Relaxed structures: C2/m Ga2O3(100) on R-3m CuRhO2(01-12)

1 cell of Ga2O3(100) on 1 of CuRhO2(01-12), with [010] along [2-1-10]; the film is strained by +2.7% and +1.1% in the plane and −1.9% along its normal. The learned potential PET-MAD placed the film on the substrate, for up to three pairs of terminations. DFT then relaxed up to 6 Å on each side of the interface, with the rest of the substrate held and the rest of the film rigid, and the same atoms of each slab alone.

The interface (9 Cu, 16 Ga, 42 O and 9 Rh atoms), relaxed in r2SCAN+rVV10:
76
Lattice="3.0719 0 0 0 5.9614 0 0 0 57.6" pbc="T T F"
O 3.068 1.341 6.603
Rh 1.532 2.519 7.076
Cu 3.068 5.627 7.264
O 3.068 3.828 7.596
O 1.537 2.162 9.038
Cu 1.539 0.379 9.5
Rh 3.071 3.388 9.592
O 1.535 4.618 10.138
O 0 2.958 11.6
Cu 0 1.212 12.144
Rh 1.536 4.193 12.144
O 0 5.429 12.688
O 1.536 3.749 14.14
Cu 1.536 2.004 14.684
Rh 0 4.985 14.684
O 1.536 0.259 15.228
O 0 4.541 16.68
Cu 0 2.796 17.224
Rh 1.536 5.776 17.224
O 0 1.05 17.768
O 1.536 5.332 19.22
Rh 0 0.606 19.764
Cu 1.536 3.587 19.764
O 1.536 1.841 20.308
O 0 0.163 21.76
Rh 1.536 1.398 22.303
Cu 0 4.378 22.303
O 0 2.633 22.847
O 1.536 0.972 24.302
Rh 0 2.211 24.846
Cu 1.536 5.198 24.888
O 1.536 3.433 25.399
O 0 1.795 26.842
Cu 0 0.005 27.113
Rh 1.536 3.035 27.389
O 0 4.273 27.8
O 1.536 2.91 29.491
Ga 0 4.383 29.742
O 1.536 5.607 29.704
Ga 1.536 1.32 30.472
O 0 1.367 31.492
O 0.001 4.211 31.645
Ga 1.537 4.276 32.658
Ga 0.001 1.191 33.398
O 1.538 5.934 33.464
O 1.538 2.634 33.571
O 3.071 1.4 35.358
Ga 1.536 2.869 35.517
O 0.001 4.088 35.454
Ga 3.071 5.737 36.296
O 1.535 5.785 37.319
O 1.537 2.715 37.429
Ga 0.001 2.761 38.452
Ga 1.535 5.63 39.232
O 3.071 4.411 39.293
O 0 1.138 39.391
O 1.536 5.865 41.189
Ga 0 1.373 41.347
O 1.537 2.591 41.285
Ga 1.535 4.24 42.127
O 3.071 4.288 43.15
O 0.001 1.219 43.26
Ga 1.537 1.265 44.283
O 1.535 2.915 45.123
Ga 3.071 4.133 45.063
O 1.536 5.603 45.222
O 3.071 4.367 47.011
O 0 1.042 47.088
Ga 1.535 5.799 47.211
Ga 0 2.705 47.863
O 1.536 2.743 48.857
O 1.536 5.673 49.149
Ga 3.072 5.689 50.193
Ga 1.534 2.715 50.739
O 3.07 1.443 50.989
O 3.071 3.981 51.004

The strained slab of C2/m Ga2O3(100) alone (16 Ga and 24 O atoms), relaxed in r2SCAN+rVV10:
40
Lattice="3.0719 0 0 0 5.9614 0 0 0 34.56" pbc="T T F"
O 1.538 3.039 6.579
O 1.537 5.58 6.599
Ga 0.001 4.306 6.838
Ga 1.538 1.333 7.389
O 0.002 1.347 8.432
O 0.001 4.28 8.718
Ga 1.537 4.317 9.713
Ga 0.001 1.224 10.371
O 1.537 0.021 10.482
O 1.537 2.651 10.559
O 0.001 1.42 12.35
O 0.002 4.108 12.446
Ga 1.538 2.889 12.509
Ga 0.001 5.757 13.288
O 1.537 5.805 14.311
O 1.538 2.735 14.421
Ga 0.002 2.781 15.444
Ga 1.537 5.649 16.224
O 0.001 4.431 16.285
O 0.002 1.158 16.383
O 1.537 5.885 18.181
Ga 0.002 1.393 18.34
O 1.538 2.611 18.277
Ga 1.537 4.26 19.119
O 0.001 4.308 20.142
O 0.002 1.238 20.252
Ga 1.538 1.285 21.275
O 1.537 2.934 22.115
Ga 0.001 4.153 22.055
O 1.538 5.623 22.214
O 0.001 4.387 24.003
O 0.001 1.061 24.08
Ga 1.537 5.819 24.203
Ga 0.002 2.725 24.855
O 1.538 2.763 25.849
O 1.538 5.692 26.141
Ga 0.001 5.709 27.185
Ga 1.536 2.734 27.731
O 0 1.463 27.981
O 0.001 4.001 27.996
